Crystal record: LaY4Se5 (R-3m)

The starting structure is a guess, made by putting other elements into another crystal's structure, and relaxing or resizing it with learned potentials.

Method
The geometry is from r2SCAN (our DFT code, 500 eV cutoff) under symmetry constraints. Single-point runs followed with the hybrid HSEsol (our DFT code). Values from PBEsol (our DFT code) and the machine-learned potential PET-OMAD-S follow a separate relaxation.

Computing times, on virtual CPUs of a shared AMD EPYC server
Method | k-points | One run
r2SCAN (our DFT code) | 9×9×9 | 82 s on 2 CPUs
r2SCAN (VASP) | 9×9×9 | not given
PBEsol (our DFT code) | 9×9×9 | 76 s on 1 CPU
TM (VASP) | 9×9×9 | not given
r2SCAN+D3(BJ) (our DFT code) | 9×9×9 | 89 s on 1 CPU
HSE06 (our DFT code) | 9×9×9 | 72 s on 16 CPUs
HSEsol (our DFT code) | 9×9×9 | 78 s on 16 CPUs
PET-OMAD-S | n/a | under 1 s on 1 CPU
One run is the wall time to compute the 10-atom cell from scratch, at fixed geometry with those k-points, plus any analysis of its bands, orbitals and charges, which differs between methods.

HSEsol tends to make a metal's bands too wide and its moments too large, so a GGA is often nearer to measurement. HSEsol is HSE06's screened hybrid on PBEsol in place of PBE. The density of states is a broadened average over interpolated bands, and can be 20% or more from the value at the Fermi level itself.

Structure
{"space_group": "R-3m (No. 166, hexagonal axes)", "abc_angstrom": [4.101, 4.101, 50.999], "angles": [90, 90, 120], "sites": [["Se", "3b", 0, 0, 0.5], ["Se", "6c", 0, 0, 0.1019], ["Se", "6c", 0, 0, 0.2958], ["Y", "6c", 0, 0, 0.1988], ["Y", "6c", 0, 0, 0.4022], ["La", "3a", 0, 0, 0]]}

Properties
Property | r2SCAN | PBEsol | PET-OMAD-S | HSEsol
Formation energy (eV/atom) | −2.076 | −1.897 | −1.864 | n/a
Volume per atom (Å³) | 24.76 | 23.82 | 23.83 | n/a
Bulk modulus (GPa) | n/a | 85 | 78 | n/a
Density of states at E_F (states/eV per atom) | 0.52 | 0.51 | n/a | 0.45
Shear modulus (GPa) | n/a | 36 | 26 | n/a
Debye temperature from elasticity (K) | n/a | 278 | 240 | n/a
Highest phonon at Γ (cm⁻¹) | n/a | 209 | 205 | n/a

It has no band gap in r2SCAN, and the states at the Fermi level are mainly Y d. It has none in HSE06 or HSEsol either.

Stability
At 0 K, PBEsol finds no imaginary vibration at the zone centre.